Relaxed structures: Tl(0001) on N-ended TaN(10−12) (tungsten carbide structure)

The metal film is strained to fit the substrate, and the learned potential PET-MAD placed it. DFT then relaxed the substrate's upper half and the film's two nearest planes, with the rest of the film rigid.

The strained film alone (40 Tl atoms), relaxed in r2SCAN+rVV10:
40
Lattice="2.6294 -5.2366 0 15.6434 7.8549 0 0 0 29.9268" pbc="T T F"
Tl 8.578 -1.153 16.032
Tl 2.567 -0.899 16.013
Tl 14.861 1.991 16.019
Tl 8.818 2.245 16.038
Tl 11.961 3.814 16.041
Tl 2.322 -4.295 16.06
Tl 5.453 -2.727 16.05
Tl 11.712 0.415 16.066
Tl 5.7 0.678 16.063
Tl 15.087 5.393 16.068
Tl 3.618 -2.973 18.85
Tl 3.867 0.415 18.848
Tl 16.126 3.28 18.85
Tl 6.76 -1.422 18.852
Tl 0.761 -1.151 18.851
Tl 9.873 0.158 18.852
Tl 13.017 1.734 18.85
Tl 7.008 1.999 18.852
Tl 10.132 3.548 18.85
Tl 13.249 5.138 18.853
Tl 2.5 -4.63 21.563
Tl 5.629 -3.059 21.563
Tl 8.758 -1.488 21.563
Tl 2.75 -1.226 21.563
Tl 11.886 0.083 21.563
Tl 5.879 0.345 21.563
Tl 15.015 1.654 21.563
Tl 9.007 1.916 21.563
Tl 12.136 3.487 21.563
Tl 15.265 5.058 21.563
Tl 3.626 -2.971 24.321
Tl 6.755 -1.4 24.321
Tl 0.747 -1.139 24.321
Tl 9.884 0.171 24.321
Tl 3.876 0.432 24.321
Tl 13.012 1.742 24.321
Tl 7.005 2.003 24.321
Tl 16.141 3.312 24.321
Tl 10.133 3.574 24.321
Tl 13.262 5.145 24.321

The substrate's slab alone (42 N and 42 Ta atoms), relaxed in r2SCAN+rVV10:
84
Lattice="2.6294 -5.2366 0 15.6434 7.8549 0 0 0 29.9268" pbc="T T F"
Ta 1.422 -2.566 5.5
Ta 0.107 0.052 5.5
Ta 6.636 0.052 5.5
Ta 5.322 2.67 5.5
Ta 11.851 2.67 5.5
Ta 10.536 5.289 5.5
N 3.384 -3.218 6.297
N 2.07 -0.6 6.297
N 8.599 -0.6 6.297
N 7.284 2.019 6.297
N 13.813 2.019 6.297
N 12.499 4.637 6.297
Ta 5.353 -2.23 6.587
Ta 4.038 0.388 6.587
Ta 10.567 0.389 6.587
Ta 9.253 3.007 6.587
Ta 15.782 3.007 6.587
Ta 14.467 5.625 6.587
N 5.998 -0.267 7.479
N 4.684 2.351 7.479
N 11.213 2.351 7.479
N 9.898 4.969 7.479
N 16.427 4.969 7.479
N 15.113 7.588 7.479
Ta 2.728 -1.909 7.897
Ta 1.413 0.71 7.897
Ta 7.942 0.71 7.897
Ta 6.628 3.328 7.897
Ta 13.157 3.328 7.897
Ta 11.842 5.946 7.897
N 4.677 -2.569 8.696
N 3.362 0.049 8.696
N 9.891 0.049 8.696
N 8.577 2.667 8.696
N 15.106 2.667 8.696
N 13.791 5.286 8.696
Ta 6.618 -1.595 9.161
Ta 5.303 1.024 9.161
Ta 11.832 1.024 9.161
Ta 10.518 3.642 9.161
Ta 17.047 3.642 9.161
Ta 15.732 6.26 9.161
N 2.028 -2.26 10.014
N 0.713 0.358 10.014
N 7.243 0.358 10.014
N 5.928 2.977 10.014
N 12.457 2.976 10.014
N 11.142 5.595 10.014
Ta 3.973 -1.284 10.378
Ta 2.658 1.335 10.378
Ta 9.187 1.335 10.378
Ta 7.873 3.953 10.378
Ta 14.402 3.953 10.378
Ta 13.087 6.571 10.378
N 5.912 -1.949 11.142
N 4.598 0.67 11.142
N 11.127 0.67 11.142
N 9.812 3.288 11.142
N 16.341 3.288 11.142
N 15.027 5.906 11.142
Ta 2.697 -3.563 11.764
Ta 1.383 -0.945 11.764
Ta 7.912 -0.945 11.764
Ta 6.597 1.673 11.764
Ta 13.126 1.673 11.764
Ta 11.812 4.292 11.764
N 3.304 -1.619 12.372
N 1.99 0.999 12.372
N 8.519 0.999 12.372
N 7.204 3.618 12.372
N 13.733 3.618 12.372
N 12.419 6.236 12.372
Ta 5.173 -0.681 12.886
Ta 3.858 1.937 12.886
Ta 10.387 1.937 12.886
Ta 9.073 4.556 12.886
Ta 15.602 4.556 12.886
Ta 14.287 7.174 12.886
N 6.696 -1.555 13.649
N 5.381 1.063 13.649
N 11.91 1.063 13.649
N 10.595 3.681 13.649
N 17.125 3.681 13.649
N 15.81 6.3 13.649

The strained film alone (40 Tl atoms), relaxed in r2SCAN+rVV10:
40
Lattice="2.6294 -5.2366 0 15.6434 7.8549 0 0 0 29.9268" pbc="T T F"
Tl 5.331 -3.457 15.616
Tl 8.46 -1.886 15.616
Tl 2.452 -1.624 15.616
Tl 11.588 -0.314 15.616
Tl 5.581 -0.053 15.616
Tl 14.717 1.257 15.616
Tl 8.709 1.518 15.616
Tl 17.846 2.828 15.616
Tl 11.838 3.089 15.616
Tl 14.967 4.66 15.616
Tl 3.431 -3.574 18.426
Tl 6.559 -2.003 18.426
Tl 9.688 -0.432 18.426
Tl 3.68 -0.17 18.426
Tl 12.817 1.139 18.426
Tl 6.809 1.401 18.426
Tl 15.945 2.71 18.426
Tl 9.938 2.972 18.426
Tl 13.066 4.543 18.426
Tl 16.195 6.114 18.426
Tl 5.368 -3.525 21.133
Tl 8.497 -1.954 21.133
Tl 2.489 -1.692 21.133
Tl 11.625 -0.383 21.133
Tl 5.618 -0.121 21.133
Tl 14.754 1.188 21.133
Tl 8.746 1.449 21.133
Tl 17.883 2.759 21.133
Tl 11.875 3.02 21.133
Tl 15.004 4.591 21.133
Tl 3.365 -3.438 23.891
Tl 6.494 -1.867 23.891
Tl 9.623 -0.296 23.891
Tl 3.615 -0.034 23.891
Tl 12.751 1.275 23.891
Tl 6.744 1.537 23.891
Tl 15.88 2.846 23.891
Tl 9.872 3.108 23.891
Tl 13.001 4.679 23.891
Tl 16.13 6.25 23.891
